Relaxed point defects in Th4CuAl7 (Fmm2)

Each is one defect in a periodic cell, named by the atoms that it adds and removes. Nearby atoms may have rearranged, and its site needn't be the most stable one. Unless it was free, the lattice is the bulk crystal's, which may come from another functional.

One interstitial H atom (Al7CuHTh4), relaxed in r2SCAN with the lattice free:
13
Lattice="-4.3562 4.2263 -0.0021 0 8.4526 -0.0043 0 -21.1277 -7.5324" pbc="T T T"
H -4.354 -15.053 -7.454
Al -4.354 -12.483 -7.49
Cu -4.354 -8.323 -7.469
Th -2.23 -14.701 -6.227
Th -2.122 -10.475 -6.229
Al -4.354 -8.431 -5.038
Al -4.354 -4.092 -4.951
Al -2.147 -4.14 -3.689
Al -2.204 0.087 -3.691
Th -4.354 2.202 -2.453
Th -4.354 -2.029 -2.386
Al -2.106 0.045 -1.144
Al -2.245 4.272 -1.146
